Relaxed point defects in CoNi3Si8 (Pm-3m)

Each is one defect in a periodic cell, named by the atoms that it adds and removes. Nearby atoms may have rearranged, and its site needn't be the most stable one. Unless it was free, the lattice is the bulk crystal's, which may come from another functional.

Ga in place of one Co atom (Co3GaNi12Si32), relaxed in r2SCAN:
48
Lattice="5.3511 -5.3511 -5.3511 5.3511 5.3511 -5.3511 5.3511 5.3511 5.3511" pbc="T T T"
Ni 8.012 0 -8.012
Si 6.672 -1.312 -6.672
Si 6.672 1.312 -6.672
Si 9.381 1.321 -6.663
Co 5.351 0 -5.351
Ni 8.041 2.661 -5.351
Si 4.03 -1.312 -4.03
Si 6.672 -1.312 -4.03
Si 4.03 1.312 -4.03
Si 6.672 1.312 -4.03
Si 9.381 1.321 -4.039
Si 9.39 4.03 -4.03
Si 12.014 4.03 -4.03
Si 3.929 -3.929 -3.929
Si 3.929 3.929 -3.929
Si 6.773 3.929 -3.929
Ni 5.351 -2.661 -2.661
Ni 2.69 0 -2.69
Ni 8.012 0 -2.69
Ni 5.351 2.661 -2.661
Ni 10.702 2.69 -2.69
Ni 8.041 5.351 -2.661
Si 1.422 -1.422 -1.422
Si 1.422 1.422 -1.422
Si 9.281 1.422 -1.422
Si 4.039 -1.321 -1.321
Si 6.663 -1.321 -1.321
Si 4.039 1.321 -1.321
Si 6.663 1.321 -1.321
Si 4.03 4.03 -1.312
Si 6.672 4.03 -1.312
Si 9.381 4.039 -1.321
Si 6.672 6.672 -1.312
Si 9.381 6.663 -1.321
Ga 0 0 0
Co 5.351 0 0
Ni 2.69 2.69 0
Ni 8.012 2.69 0
Co 5.351 5.351 0
Ni 8.012 8.012 0
Si 4.039 1.321 1.321
Si 6.663 1.321 1.321
Si 4.03 4.03 1.312
Si 6.672 4.03 1.312
Si 6.672 6.672 1.312
Si 1.422 1.422 1.422
Ni 5.351 2.661 2.661
Si 3.929 3.929 3.929

Ga in place of one Ni atom (Co4GaNi11Si32), relaxed in r2SCAN:
48
Lattice="5.3511 -5.3511 -5.3511 5.3511 5.3511 -5.3511 5.3511 5.3511 5.3511" pbc="T T T"
Si 9.273 1.261 -6.612
Co 10.702 0.01 -5.361
Co 5.351 -5.341 -5.341
Co 5.351 -0.01 -5.341
Ni 7.997 2.676 -5.333
Si 6.781 -1.261 -4.091
Si 4.032 1.336 -4.009
Si 6.67 1.336 -4.009
Si 9.383 1.342 -4.015
Si 12.021 1.342 -4.015
Si 4.032 4.015 -4.009
Si 6.67 4.015 -4.009
Si 9.383 4.009 -4.015
Si 12.021 4.009 -4.015
Ga 5.351 -2.676 -2.676
Ni 8.056 0.018 -2.676
Ni 5.351 2.676 -2.676
Ni 10.702 2.676 -2.676
Ni 8.056 5.333 -2.676
Ni 13.348 5.333 -2.676
Si 3.922 -1.261 -1.261
Si 6.781 -1.261 -1.261
Si 4.032 1.336 -1.342
Si 6.67 1.336 -1.342
Si 9.383 1.342 -1.336
Si 12.021 1.342 -1.336
Si 4.032 4.015 -1.342
Si 6.67 4.015 -1.342
Si 9.383 4.009 -1.336
Si 12.021 4.009 -1.336
Si 6.781 6.612 -1.261
Si 9.396 6.677 -1.326
Si 12.009 6.677 -1.326
Co 5.351 -0.01 -0.01
Ni 2.705 2.676 -0.018
Ni 7.997 2.676 -0.018
Ni 8.056 8.027 0.018
Si 1.43 1.261 1.261
Si 4.045 1.326 1.326
Si 6.657 1.326 1.326
Si 9.273 1.261 1.261
Si 4.045 4.025 1.326
Si 6.657 4.025 1.326
Si 9.273 4.091 1.261
Ni 5.351 2.676 2.676
Ni 7.997 5.369 2.676
Si 4.045 4.025 4.025
Si 6.657 4.025 4.025

Ga in place of one Si atom (Co4GaNi12Si31), relaxed in r2SCAN:
48
Lattice="5.3511 -5.3511 -5.3511 5.3511 5.3511 -5.3511 5.3511 5.3511 5.3511" pbc="T T T"
Si 6.679 1.328 -6.677
Si 9.373 1.328 -6.673
Co 5.355 0.005 -5.348
Ni 8.024 2.674 -5.346
Si 4.027 -4.027 -4.027
Si 6.676 -1.33 -4.026
Si 4.025 1.328 -4.023
Si 6.677 1.329 -4.025
Si 9.376 1.328 -4.023
Si 6.675 4.027 -4.027
Si 9.381 4.021 -4.023
Si 12.03 4.025 -4.023
Ni 8.02 0.003 -2.682
Ni 5.356 2.674 -2.678
Ni 10.707 2.673 -2.677
Ni 13.377 5.356 -2.678
Ni 5.31 -2.637 -2.637
Ni 8.065 5.31 -2.637
Si 4.009 -1.31 -1.31
Si 6.677 -1.324 -1.324
Si 1.324 1.324 -1.324
Si 4.029 1.328 -1.33
Si 6.679 1.328 -1.326
Si 9.37 1.324 -1.332
Si 4.041 4.041 -1.342
Si 6.679 4.021 -1.322
Si 9.392 4.009 -1.31
Si 12.03 4.029 -1.33
Si 6.676 6.676 -1.33
Si 9.379 6.677 -1.324
Co 5.356 0.004 0.004
Ni 2.714 2.714 -0.041
Ni 8.026 2.673 0.005
Co 5.355 5.355 0.005
Ni 8.02 8.02 0.003
Ga 1.335 1.335 1.335
Si 4.021 1.325 1.325
Si 6.68 1.326 1.326
Si 4.027 4.027 1.326
Si 6.679 4.025 1.328
Si 9.373 4.029 1.328
Si 6.677 6.677 1.329
Si 9.37 9.37 1.324
Ni 5.354 2.669 2.669
Ni 8.024 5.356 2.674
Si 4.006 4.006 4.006
Si 6.676 4.019 4.019
Co 5.308 5.308 5.308

P in place of one Co atom (Co3Ni12PSi32), relaxed in r2SCAN:
48
Lattice="5.3511 -5.3511 -5.3511 5.3511 5.3511 -5.3511 5.3511 5.3511 5.3511" pbc="T T T"
Ni 8.016 0 -8.016
Si 6.673 -1.314 -6.673
Si 6.673 1.314 -6.673
Si 9.38 1.322 -6.665
Co 5.351 0 -5.351
Ni 8.037 2.665 -5.351
Si 3.951 -3.951 -3.951
Si 4.029 -1.314 -4.029
Si 6.673 -1.314 -4.029
Si 4.029 1.314 -4.029
Si 6.673 1.314 -4.029
Si 9.38 1.322 -4.037
Si 3.951 3.951 -3.951
Si 6.751 3.951 -3.951
Si 9.388 4.029 -4.029
Si 12.016 4.029 -4.029
Ni 5.351 -2.665 -2.665
Ni 2.686 0 -2.686
Ni 8.016 0 -2.686
Ni 5.351 2.665 -2.665
Ni 10.702 2.686 -2.686
Ni 8.037 5.351 -2.665
Si 1.4 -1.4 -1.4
Si 1.4 1.4 -1.4
Si 9.302 1.4 -1.4
Si 4.037 -1.322 -1.322
Si 6.665 -1.322 -1.322
Si 4.037 1.322 -1.322
Si 6.665 1.322 -1.322
Si 4.029 4.029 -1.314
Si 6.673 4.029 -1.314
Si 9.38 4.037 -1.322
Si 6.673 6.673 -1.314
Si 9.38 6.665 -1.322
P 0 0 0
Co 5.351 0 0
Ni 2.686 2.686 0
Ni 8.016 2.686 0
Co 5.351 5.351 0
Ni 8.016 8.016 0
Si 4.037 1.322 1.322
Si 6.665 1.322 1.322
Si 4.029 4.029 1.314
Si 6.673 4.029 1.314
Si 6.673 6.673 1.314
Si 1.4 1.4 1.4
Ni 5.351 2.665 2.665
Si 3.951 3.951 3.951

P in place of one Ni atom (Co4Ni11PSi32), relaxed in r2SCAN:
48
Lattice="5.3511 -5.3511 -5.3511 5.3511 5.3511 -5.3511 5.3511 5.3511 5.3511" pbc="T T T"
Si 9.289 1.277 -6.628
Co 10.702 0.017 -5.369
Co 5.351 -5.334 -5.334
Co 5.351 -0.017 -5.334
Ni 8.002 2.676 -5.339
Si 6.765 -1.277 -4.074
Si 4.029 1.334 -4.011
Si 6.673 1.334 -4.011
Si 9.381 1.34 -4.017
Si 12.024 1.34 -4.017
Si 4.029 4.017 -4.011
Si 6.673 4.017 -4.011
Si 9.381 4.011 -4.017
Si 12.024 4.011 -4.017
P 5.351 -2.676 -2.676
Ni 8.051 0.012 -2.676
Ni 5.351 2.676 -2.676
Ni 10.702 2.676 -2.676
Ni 8.051 5.339 -2.676
Ni 13.353 5.339 -2.676
Si 3.937 -1.277 -1.277
Si 6.765 -1.277 -1.277
Si 4.029 1.334 -1.34
Si 6.673 1.334 -1.34
Si 9.381 1.34 -1.334
Si 12.024 1.34 -1.334
Si 4.029 4.017 -1.34
Si 6.673 4.017 -1.34
Si 9.381 4.011 -1.334
Si 12.024 4.011 -1.334
Si 6.765 6.628 -1.277
Si 9.397 6.674 -1.322
Si 12.007 6.674 -1.322
Co 5.351 -0.017 -0.017
Ni 2.7 2.676 -0.012
Ni 8.002 2.676 -0.012
Ni 8.051 8.027 0.012
Si 1.414 1.277 1.277
Si 4.046 1.322 1.322
Si 6.656 1.322 1.322
Si 9.289 1.277 1.277
Si 4.046 4.029 1.322
Si 6.656 4.029 1.322
Si 9.289 4.074 1.277
Ni 5.351 2.676 2.676
Ni 8.002 5.363 2.676
Si 4.046 4.029 4.029
Si 6.656 4.029 4.029

P in place of one Si atom (Co4Ni12PSi31), relaxed in r2SCAN:
48
Lattice="5.3511 -5.3511 -5.3511 5.3511 5.3511 -5.3511 5.3511 5.3511 5.3511" pbc="T T T"
Ni 8.019 -0.008 -8.018
Si 9.378 1.322 -6.685
Ni 8.035 2.668 -5.359
Si 6.681 -1.29 -4.021
Si 6.677 1.327 -4.025
Si 9.374 1.327 -4.025
Si 4.028 4.028 -4.014
Si 6.679 3.989 -4.023
Si 9.369 4.027 -4.029
Si 12.029 4.023 -4.024
Ni 5.365 -2.685 -2.685
Ni 2.684 -0.008 -2.683
Ni 8.036 0.009 -2.666
Ni 5.343 2.668 -2.667
Ni 10.694 2.684 -2.683
Ni 8.018 5.365 -2.685
Si 1.337 -1.323 -1.323
Si 4.031 -1.339 -1.339
Si 6.687 -1.334 -1.334
Si 4.018 1.322 -1.324
Si 6.678 1.327 -1.328
Si 9.379 1.337 -1.323
Si 4.012 4.012 -1.32
Si 6.673 4.027 -1.334
Si 9.364 4.031 -1.339
Si 12.024 4.018 -1.324
Si 6.681 6.681 -1.29
Si 9.369 6.687 -1.334
Si 12.029 6.678 -1.328
Co 0.015 0.015 0.015
Co 5.354 -0.01 -0.01
Ni 2.667 2.667 0.014
Ni 8.019 2.684 -0.008
Co 5.341 5.341 0.003
Co 10.692 5.354 -0.01
Ni 8.036 8.036 0.009
P 1.324 1.324 1.324
Si 4.061 1.33 1.33
Si 6.679 1.326 1.326
Si 9.34 1.328 1.328
Si 4.018 4.018 1.335
Si 6.678 4.023 1.326
Si 9.378 4.018 1.322
Si 6.677 6.677 1.327
Si 9.374 6.678 1.327
Ni 5.36 2.685 2.685
Si 4.036 4.036 4.036
Si 6.679 6.679 3.989

Be in place of one Co atom (BeCo3Ni12Si32), relaxed in r2SCAN:
48
Lattice="5.3511 -5.3511 -5.3511 5.3511 5.3511 -5.3511 5.3511 5.3511 5.3511" pbc="T T T"
Ni 8.037 0 -8.037
Si 6.682 -1.318 -6.682
Si 6.682 1.318 -6.682
Si 9.371 1.331 -6.67
Co 5.351 0 -5.351
Ni 8.016 2.686 -5.351
Si 4.016 -4.016 -4.016
Si 4.02 -1.318 -4.02
Si 6.682 -1.318 -4.02
Si 4.02 1.318 -4.02
Si 6.682 1.318 -4.02
Si 9.371 1.331 -4.033
Si 4.016 4.016 -4.016
Si 6.686 4.016 -4.016
Si 9.384 4.02 -4.02
Si 12.021 4.02 -4.02
Ni 5.351 -2.686 -2.686
Ni 2.665 0 -2.665
Ni 8.037 0 -2.665
Ni 5.351 2.686 -2.686
Ni 10.702 2.665 -2.665
Ni 8.016 5.351 -2.686
Si 1.335 -1.335 -1.335
Si 4.033 -1.331 -1.331
Si 6.67 -1.331 -1.331
Si 1.335 1.335 -1.335
Si 4.033 1.331 -1.331
Si 6.67 1.331 -1.331
Si 9.367 1.335 -1.335
Si 4.02 4.02 -1.318
Si 6.682 4.02 -1.318
Si 9.371 4.033 -1.331
Si 6.682 6.682 -1.318
Si 9.371 6.67 -1.331
Be 0 0 0
Co 5.351 0 0
Ni 2.665 2.665 0
Ni 8.037 2.665 0
Co 5.351 5.351 0
Ni 8.037 8.037 0
Si 1.335 1.335 1.335
Si 4.033 1.331 1.331
Si 6.67 1.331 1.331
Si 4.02 4.02 1.318
Si 6.682 4.02 1.318
Si 6.682 6.682 1.318
Ni 5.351 2.686 2.686
Si 4.016 4.016 4.016

Be in place of one Ni atom (BeCo4Ni11Si32), relaxed in r2SCAN:
48
Lattice="5.3511 -5.3511 -5.3511 5.3511 5.3511 -5.3511 5.3511 5.3511 5.3511" pbc="T T T"
Si 9.372 -1.326 -9.368
Si 6.681 -4.017 -6.677
Si 6.681 -1.334 -6.677
Si 9.372 -1.326 -6.685
Si 9.358 1.342 -6.693
Co 10.702 0.031 -5.382
Ni 8.014 2.676 -5.356
Co 5.351 -5.32 -5.32
Co 5.351 -0.031 -5.32
Si 6.696 -1.342 -4.009
Si 4.021 1.326 -4.017
Si 6.681 1.326 -4.017
Si 9.372 1.334 -4.025
Si 12.032 1.334 -4.025
Si 6.681 4.025 -4.017
Si 9.372 4.017 -4.025
Si 12.032 4.017 -4.025
Be 5.351 -2.676 -2.676
Ni 8.039 -0.004 -2.676
Ni 5.351 2.676 -2.676
Ni 10.702 2.676 -2.676
Ni 8.039 5.356 -2.676
Ni 13.366 5.356 -2.676
Si 4.007 -1.342 -1.342
Si 6.696 -1.342 -1.342
Si 4.021 1.326 -1.334
Si 6.681 1.326 -1.334
Si 9.372 1.334 -1.326
Si 6.681 4.025 -1.334
Si 9.372 4.017 -1.326
Si 6.696 6.693 -1.342
Si 9.391 6.668 -1.317
Si 12.013 6.668 -1.317
Co 5.351 -0.031 -0.031
Ni 2.688 2.676 0.004
Ni 8.014 2.676 0.004
Ni 8.039 8.027 -0.004
Si 1.344 1.342 1.342
Si 4.04 1.317 1.317
Si 6.662 1.317 1.317
Si 9.358 1.342 1.342
Si 4.04 4.035 1.317
Si 6.662 4.035 1.317
Si 9.358 4.009 1.342
Ni 5.351 2.676 2.676
Ni 8.014 5.347 2.676
Si 4.04 4.035 4.035
Si 6.662 4.035 4.035

Be in place of one Si atom (BeCo4Ni12Si31), relaxed in r2SCAN:
48
Lattice="5.3511 -5.3511 -5.3511 5.3511 5.3511 -5.3511 5.3511 5.3511 5.3511" pbc="T T T"
Ni 8.032 0.009 -8.032
Si 6.682 -1.326 -6.674
Si 6.679 1.328 -6.677
Si 9.379 1.331 -6.677
Co 5.355 0.001 -5.348
Ni 8.022 2.681 -5.342
Si 4.098 -4.027 -4.027
Si 6.675 -1.386 -4.027
Si 4.028 -1.326 -4.02
Si 4.026 1.328 -4.023
Si 6.676 1.327 -4.026
Si 9.377 1.328 -4.023
Si 9.376 4.028 -4.02
Si 12.031 4.026 -4.023
Si 6.675 4.098 -4.027
Ni 5.333 -2.656 -2.656
Ni 2.671 0.009 -2.671
Ni 8.018 -0.001 -2.684
Ni 5.36 2.681 -2.681
Ni 10.712 2.671 -2.671
Ni 8.046 5.333 -2.656
Si 6.675 6.675 -1.386
Si 4.016 -1.318 -1.318
Si 6.675 -1.329 -1.329
Si 1.324 1.324 -1.253
Si 4.025 1.331 -1.323
Si 6.68 1.328 -1.326
Si 9.375 1.323 -1.327
Si 4.034 4.034 -1.335
Si 6.682 4.028 -1.326
Si 9.385 4.016 -1.318
Si 9.374 6.675 -1.329
Co 5.352 0.003 0.003
Ni 2.695 2.695 -0.018
Ni 8.032 2.671 0.009
Co 5.355 5.355 0.001
Ni 8.018 8.018 -0.001
Be 1.322 1.322 1.322
Si 3.965 1.324 1.324
Si 6.678 1.325 1.325
Si 4.022 4.022 1.324
Si 6.679 4.026 1.328
Si 6.676 6.676 1.327
Si 9.375 9.375 1.323
Ni 5.35 2.667 2.667
Si 4.011 4.011 4.011
Si 6.674 4.024 4.024
Co 5.317 5.317 5.317

W in place of one Co atom (Co3Ni12Si32W), relaxed in r2SCAN:
48
Lattice="5.3511 -5.3511 -5.3511 5.3511 5.3511 -5.3511 5.3511 5.3511 5.3511" pbc="T T T"
Ni 7.98 0 -7.98
Si 6.662 -1.334 -6.662
Si 6.662 1.334 -6.662
Si 9.391 1.311 -6.685
Co 5.351 0 -5.351
Ni 8.073 2.629 -5.351
Si 4.04 -1.334 -4.04
Si 6.662 -1.334 -4.04
Si 4.04 1.334 -4.04
Si 6.662 1.334 -4.04
Si 9.391 1.311 -4.017
Si 9.369 4.04 -4.04
Si 12.036 4.04 -4.04
Si 3.946 -3.946 -3.946
Si 3.946 3.946 -3.946
Si 6.757 3.946 -3.946
Ni 2.722 0 -2.722
Ni 7.98 0 -2.722
Ni 10.702 2.722 -2.722
Ni 5.351 -2.629 -2.629
Ni 5.351 2.629 -2.629
Ni 8.073 5.351 -2.629
Si 1.405 -1.405 -1.405
Si 1.405 1.405 -1.405
Si 9.297 1.405 -1.405
Si 4.017 -1.311 -1.311
Si 6.685 -1.311 -1.311
Si 4.017 1.311 -1.311
Si 6.685 1.311 -1.311
Si 4.04 4.04 -1.334
Si 6.662 4.04 -1.334
Si 9.391 4.017 -1.311
Si 6.662 6.662 -1.334
Si 9.391 6.685 -1.311
W 0 0 0
Co 5.351 0 0
Ni 2.722 2.722 0
Ni 7.98 2.722 0
Co 5.351 5.351 0
Ni 7.98 7.98 0
Si 4.017 1.311 1.311
Si 6.685 1.311 1.311
Si 4.04 4.04 1.334
Si 6.662 4.04 1.334
Si 6.662 6.662 1.334
Si 1.405 1.405 1.405
Ni 5.351 2.629 2.629
Si 3.946 3.946 3.946

W in place of one Ni atom (Co4Ni11Si32W), relaxed in r2SCAN:
48
Lattice="5.3511 -5.3511 -5.3511 5.3511 5.3511 -5.3511 5.3511 5.3511 5.3511" pbc="T T T"
Si 6.699 1.344 -6.695
Si 9.321 1.258 -6.61
Ni 7.994 2.676 -5.301
Si 6.733 -1.258 -4.093
Si 9.354 -1.344 -4.007
Si 4.043 1.323 -4.015
Si 6.659 1.323 -4.015
Si 9.394 1.336 -4.028
Si 12.01 1.336 -4.028
Si 4.043 4.028 -4.015
Si 6.659 4.028 -4.015
Si 9.394 4.015 -4.028
Si 12.01 4.015 -4.028
W 5.351 -2.676 -2.676
Ni 8.059 0.05 -2.676
Ni 5.351 2.676 -2.676
Ni 10.702 2.676 -2.676
Ni 8.059 5.301 -2.676
Ni 13.346 5.301 -2.676
Si 1.348 -1.344 -1.344
Si 3.97 -1.258 -1.258
Si 6.733 -1.258 -1.258
Si 9.354 -1.344 -1.344
Si 4.043 1.323 -1.336
Si 6.659 1.323 -1.336
Si 9.394 1.336 -1.323
Si 12.01 1.336 -1.323
Si 4.043 4.028 -1.336
Si 6.659 4.028 -1.336
Si 9.394 4.015 -1.323
Si 12.01 4.015 -1.323
Si 6.733 6.61 -1.258
Si 9.354 6.695 -1.344
Ni 2.708 2.676 -0.05
Ni 7.994 2.676 -0.05
Co 10.702 5.407 -0.056
Co 5.351 0.056 0.056
Co 5.351 5.296 0.056
Ni 8.059 8.027 0.05
Si 1.381 1.258 1.258
Si 4.003 1.344 1.344
Si 6.699 1.344 1.344
Si 9.321 1.258 1.258
Si 6.699 4.007 1.344
Si 9.321 4.093 1.258
Ni 5.351 2.676 2.676
Ni 7.994 5.401 2.676
Co 5.351 5.296 5.296

W in place of one Si atom (Co4Ni12Si31W), relaxed in r2SCAN:
48
Lattice="5.3511 -5.3511 -5.3511 5.3511 5.3511 -5.3511 5.3511 5.3511 5.3511" pbc="T T T"
Si 6.677 1.327 -6.677
Si 9.347 1.33 -6.651
Co 5.357 -0.002 -5.345
Ni 8.017 2.677 -5.343
Si 6.676 -1.329 -4.027
Si 4.025 1.327 -4.025
Si 6.678 1.323 -4.024
Si 9.376 1.326 -4.024
Si 6.687 4.006 -4.016
Si 9.402 3.996 -4.021
Si 12.029 4.025 -4.025
Ni 8.02 -0.002 -2.682
Ni 5.36 2.677 -2.685
Ni 10.711 2.666 -2.674
Ni 13.38 5.36 -2.685
Ni 5.3 -2.641 -2.641
Ni 8.061 5.3 -2.641
Si 4.051 1.33 -1.355
Si 12.032 4.051 -1.355
Si 4.006 -1.311 -1.311
Si 6.674 -1.309 -1.309
Si 6.678 1.326 -1.326
Si 9.358 1.317 -1.344
Si 4.04 4.04 -1.345
Si 6.681 3.996 -1.3
Si 9.391 4.006 -1.311
Si 6.676 6.676 -1.329
Si 9.393 6.674 -1.309
Ni 2.71 2.71 -0.051
Co 5.349 0.006 0.006
Ni 8.028 2.666 0.009
Co 5.357 5.357 -0.002
Ni 8.02 8.02 -0.002
W 1.339 1.339 1.339
Si 4.022 1.324 1.324
Si 6.674 1.327 1.327
Si 9.357 1.335 1.335
Si 4.042 4.042 1.323
Si 6.677 4.025 1.327
Si 9.347 4.051 1.33
Si 6.678 6.678 1.323
Si 9.358 9.358 1.317
Ni 5.349 2.669 2.669
Ni 8.017 5.36 2.677
Si 4.013 4.013 4.013
Si 6.669 4.007 4.007
Si 6.687 6.687 4.006
Co 5.341 5.341 5.341

Hf in place of one Co atom (Co3HfNi12Si32), relaxed in r2SCAN:
48
Lattice="5.3511 -5.3511 -5.3511 5.3511 5.3511 -5.3511 5.3511 5.3511 5.3511" pbc="T T T"
Ni 7.97 0 -7.97
Si 6.66 -1.317 -6.66
Si 6.66 1.317 -6.66
Si 9.393 1.309 -6.668
Co 5.351 0 -5.351
Ni 8.084 2.619 -5.351
Si 4.042 -1.317 -4.042
Si 6.66 -1.317 -4.042
Si 4.042 1.317 -4.042
Si 6.66 1.317 -4.042
Si 9.393 1.309 -4.034
Si 9.386 4.042 -4.042
Si 12.019 4.042 -4.042
Si 3.871 -3.871 -3.871
Si 3.871 3.871 -3.871
Si 6.831 3.871 -3.871
Ni 2.732 0 -2.732
Ni 7.97 0 -2.732
Ni 10.702 2.732 -2.732
Ni 5.351 -2.619 -2.619
Ni 5.351 2.619 -2.619
Ni 8.084 5.351 -2.619
Si 1.48 -1.48 -1.48
Si 1.48 1.48 -1.48
Si 9.222 1.48 -1.48
Si 4.034 -1.309 -1.309
Si 6.668 -1.309 -1.309
Si 4.034 1.309 -1.309
Si 6.668 1.309 -1.309
Si 4.042 4.042 -1.317
Si 6.66 4.042 -1.317
Si 9.393 4.034 -1.309
Si 6.66 6.66 -1.317
Si 9.393 6.668 -1.309
Hf 0 0 0
Co 5.351 0 0
Ni 2.732 2.732 0
Ni 7.97 2.732 0
Co 5.351 5.351 0
Ni 7.97 7.97 0
Si 4.034 1.309 1.309
Si 6.668 1.309 1.309
Si 4.042 4.042 1.317
Si 6.66 4.042 1.317
Si 6.66 6.66 1.317
Si 1.48 1.48 1.48
Ni 5.351 2.619 2.619
Si 3.871 3.871 3.871

Hf in place of one Ni atom (Co4HfNi11Si32), relaxed in r2SCAN:
48
Lattice="5.3511 -5.3511 -5.3511 5.3511 5.3511 -5.3511 5.3511 5.3511 5.3511" pbc="T T T"
Si 9.242 1.19 -6.541
Ni 7.989 2.676 -5.293
Si 6.811 -1.19 -4.162
Si 4.046 1.342 -4.014
Si 6.656 1.342 -4.014
Si 9.397 1.337 -4.009
Si 12.007 1.337 -4.009
Si 4.046 4.009 -4.014
Si 6.656 4.009 -4.014
Si 9.397 4.014 -4.009
Si 12.007 4.014 -4.009
Hf 5.351 -2.676 -2.676
Ni 8.064 0.058 -2.676
Ni 5.351 2.676 -2.676
Ni 10.702 2.676 -2.676
Ni 8.064 5.293 -2.676
Ni 13.341 5.293 -2.676
Si 4.046 1.342 -1.337
Si 6.656 1.342 -1.337
Si 9.397 1.337 -1.342
Si 12.007 1.337 -1.342
Si 4.046 4.009 -1.337
Si 6.656 4.009 -1.337
Si 9.397 4.014 -1.342
Si 12.007 4.014 -1.342
Si 9.372 6.697 -1.346
Si 12.033 6.697 -1.346
Si 3.891 -1.19 -1.19
Si 6.811 -1.19 -1.19
Si 6.811 6.541 -1.19
Ni 2.713 2.676 -0.058
Ni 7.989 2.676 -0.058
Co 10.702 5.413 -0.062
Co 5.351 0.062 0.062
Co 5.351 5.289 0.062
Ni 8.064 8.027 0.058
Si 1.46 1.19 1.19
Si 9.242 1.19 1.19
Si 9.242 4.162 1.19
Si 4.021 1.346 1.346
Si 6.681 1.346 1.346
Si 4.021 4.005 1.346
Si 6.681 4.005 1.346
Ni 5.351 2.676 2.676
Ni 7.989 5.409 2.676
Si 4.021 4.005 4.005
Si 6.681 4.005 4.005
Co 5.351 5.289 5.289

Hf in place of one Si atom (Co4HfNi12Si31), relaxed in r2SCAN:
48
Lattice="5.3511 -5.3511 -5.3511 5.3511 5.3511 -5.3511 5.3511 5.3511 5.3511" pbc="T T T"
Si 6.68 1.329 -6.677
Si 9.359 1.322 -6.658
Co 5.356 0.02 -5.346
Ni 8.024 2.664 -5.346
Si 6.674 -1.276 -4.028
Si 4.025 1.329 -4.022
Si 6.677 1.332 -4.025
Si 9.376 1.329 -4.022
Si 6.677 3.965 -4.025
Si 9.395 4.008 -4.029
Si 12.031 4.025 -4.022
Ni 8.017 0.015 -2.685
Ni 5.356 2.664 -2.678
Ni 10.707 2.673 -2.687
Ni 13.366 5.356 -2.678
Ni 5.277 -2.614 -2.614
Ni 8.088 5.277 -2.614
Si 4.062 4.062 -1.36
Si 3.991 -1.29 -1.29
Si 6.681 -1.315 -1.315
Si 4.044 1.322 -1.343
Si 6.68 1.329 -1.326
Si 9.358 1.326 -1.344
Si 6.673 4.008 -1.307
Si 9.413 3.991 -1.29
Si 12.025 4.044 -1.343
Si 6.674 6.674 -1.276
Si 9.388 6.681 -1.315
Ni 2.737 2.737 -0.074
Co 5.371 0.005 0.005
Ni 8.015 2.673 0.005
Co 5.356 5.356 0.02
Ni 8.017 8.017 0.015
Hf 1.337 1.337 1.337
Si 4.075 1.323 1.323
Si 6.683 1.326 1.326
Si 9.316 1.326 1.326
Si 4.036 4.036 1.33
Si 6.68 4.025 1.329
Si 9.359 4.044 1.322
Si 6.677 6.677 1.332
Si 9.358 9.358 1.326
Ni 5.366 2.666 2.666
Ni 8.024 5.356 2.664
Si 3.986 3.986 3.986
Si 6.677 4.007 4.007
Si 6.677 6.677 3.965
Co 5.296 5.296 5.296

Rh in place of one Co atom (Co3Ni12RhSi32), relaxed in r2SCAN:
48
Lattice="5.3511 -5.3511 -5.3511 5.3511 5.3511 -5.3511 5.3511 5.3511 5.3511" pbc="T T T"
Ni 8.006 0 -8.006
Si 6.671 -1.326 -6.671
Si 6.671 1.326 -6.671
Si 9.383 1.32 -6.677
Co 5.351 0 -5.351
Ni 8.047 2.655 -5.351
Si 3.966 -3.966 -3.966
Si 4.031 -1.326 -4.031
Si 6.671 -1.326 -4.031
Si 4.031 1.326 -4.031
Si 6.671 1.326 -4.031
Si 9.383 1.32 -4.025
Si 3.966 3.966 -3.966
Si 6.736 3.966 -3.966
Si 9.377 4.031 -4.031
Si 12.028 4.031 -4.031
Ni 5.351 -2.655 -2.655
Ni 2.696 0 -2.696
Ni 8.006 0 -2.696
Ni 5.351 2.655 -2.655
Ni 10.702 2.696 -2.696
Ni 8.047 5.351 -2.655
Si 1.385 -1.385 -1.385
Si 1.385 1.385 -1.385
Si 9.318 1.385 -1.385
Si 4.025 -1.32 -1.32
Si 6.677 -1.32 -1.32
Si 4.025 1.32 -1.32
Si 6.677 1.32 -1.32
Si 4.031 4.031 -1.326
Si 6.671 4.031 -1.326
Si 9.383 4.025 -1.32
Si 6.671 6.671 -1.326
Si 9.383 6.677 -1.32
Rh 0 0 0
Co 5.351 0 0
Ni 2.696 2.696 0
Ni 8.006 2.696 0
Co 5.351 5.351 0
Ni 8.006 8.006 0
Si 4.025 1.32 1.32
Si 6.677 1.32 1.32
Si 4.031 4.031 1.326
Si 6.671 4.031 1.326
Si 6.671 6.671 1.326
Si 1.385 1.385 1.385
Ni 5.351 2.655 2.655
Si 3.966 3.966 3.966

Rh in place of one Ni atom (Co4Ni11RhSi32), relaxed in r2SCAN:
48
Lattice="5.3511 -5.3511 -5.3511 5.3511 5.3511 -5.3511 5.3511 5.3511 5.3511" pbc="T T T"
Si 6.688 1.337 -6.688
Si 9.337 1.281 -6.632
Ni 8.013 2.676 -5.326
Si 6.717 -1.281 -4.07
Si 4.035 1.329 -4.018
Si 6.667 1.329 -4.018
Si 9.386 1.333 -4.022
Si 12.018 1.333 -4.022
Si 4.035 4.022 -4.018
Si 6.667 4.022 -4.018
Si 9.386 4.018 -4.022
Si 12.018 4.018 -4.022
Rh 5.351 -2.676 -2.676
Ni 8.041 0.026 -2.676
Ni 5.351 2.676 -2.676
Ni 10.702 2.676 -2.676
Ni 8.041 5.326 -2.676
Ni 13.364 5.326 -2.676
Si 1.337 -1.337 -1.337
Si 3.986 -1.281 -1.281
Si 6.717 -1.281 -1.281
Si 4.035 1.329 -1.333
Si 6.667 1.329 -1.333
Si 9.386 1.333 -1.329
Si 12.018 1.333 -1.329
Si 4.035 4.022 -1.333
Si 6.667 4.022 -1.333
Si 9.386 4.018 -1.329
Si 12.018 4.018 -1.329
Si 6.717 6.632 -1.281
Si 9.365 6.688 -1.337
Co 5.351 0.029 0.029
Ni 2.69 2.676 -0.026
Ni 8.013 2.676 -0.026
Co 5.351 5.322 0.029
Co 10.702 5.38 -0.029
Ni 8.041 8.027 0.026
Si 1.365 1.281 1.281
Si 4.014 1.337 1.337
Si 6.688 1.337 1.337
Si 9.337 1.281 1.281
Si 4.014 4.014 1.337
Si 6.688 4.014 1.337
Si 9.337 4.07 1.281
Ni 5.351 2.676 2.676
Ni 8.013 5.377 2.676
Si 4.014 4.014 4.014
Co 5.351 5.322 5.322
